Computed properties of MgCuIn (F-43m)

This crystal was built from MgAuIn (F-43m; itself a constructed crystal) by replacing Au by Cu.

The geometry is from r2SCAN (our DFT code, 500 eV cutoff) under symmetry constraints. Values from the hybrid HSE06 (our DFT code) and PBEsol (our DFT code) follow a separate relaxation.

Computing times, on virtual CPUs of a shared AMD EPYC server
Method | k-points | One run
r2SCAN (our DFT code) | 11×11×11 | 21 s on 1 CPU
PBEsol (our DFT code) | 11×11×11 | 14 s on 1 CPU
MS2 (GPAW) | 11×11×11 | not given
HSE06 (our DFT code) | 9×9×9 | 32 s on 4 CPUs
RPA@r2SCAN (VASP) | n/a | not given
One run is the wall time to compute the 3-atom cell from scratch, at fixed geometry with those k-points, plus any analysis of its bands, orbitals and charges, which differs between methods. The RPA's time for a cell covers about twenty starts of its program, on the primitive cell and several k-meshes, which count as one run.

The plasma energy is the unscreened one, from the bands' slopes on the Fermi surface, which was sampled on a fine grid of its own, and not on the k-mesh. It is not the plasmon's energy, which is shifted by transitions between bands. Among metals that have been measured, Drude fits to optical data mostly come within 10% of such values for simple and noble metals. They are up to about 40% lower for transition metals and their compounds, and lower still for strongly correlated ones. The resistivity is only the part that phonons cause in a perfect, ordered crystal, by the Boltzmann equation with harmonic phonons and no thermal expansion. In tests, half of 74 compounds measured 1.1 to 2 times r2SCAN's value, or 1.2 to 2.1 times PBEsol's, in part from their defects. A quarter measured more, carbides often several times as much, and a few about a third less than was computed. HSE06 tends to make a metal's bands too wide and its moments too large, so a GGA is often nearer to measurement.

Cubic, F-43m (No. 216), with a = 6.212 Å
Mg 4a (0, 0, 0)
In 4b (0, 0, 1/2)
Cu 4c (1/4, 1/4, 1/4)

Method | Formation energy (eV/atom) | Volume per atom (Å³) | Resistivity from phonons at 300 K (mean over directions), in μΩ cm | Drude plasma energy (mean over directions), in eV
r2SCAN | −0.087 | 19.98 | 4.94 | 8.11
HSE06 | −0.085 | 20.43 | n/a | n/a
PBEsol | −0.057 | 19.69 | 4.59 | 8.02

It has no band gap in r2SCAN, and the states at the Fermi level are mainly In p. It has none in HSE06 either.

At 0 K, r2SCAN finds no imaginary vibration in a supercell of 192 atoms. The RPA's numerical error is about 5 meV per atom in a crystal with a clear gap and 15 in one without, or at times three times that, so it doesn't resolve smaller differences. In RPA@r2SCAN (VASP), at the r2SCAN geometry, this crystal's formation energy from the elements is −0.060 eV/atom.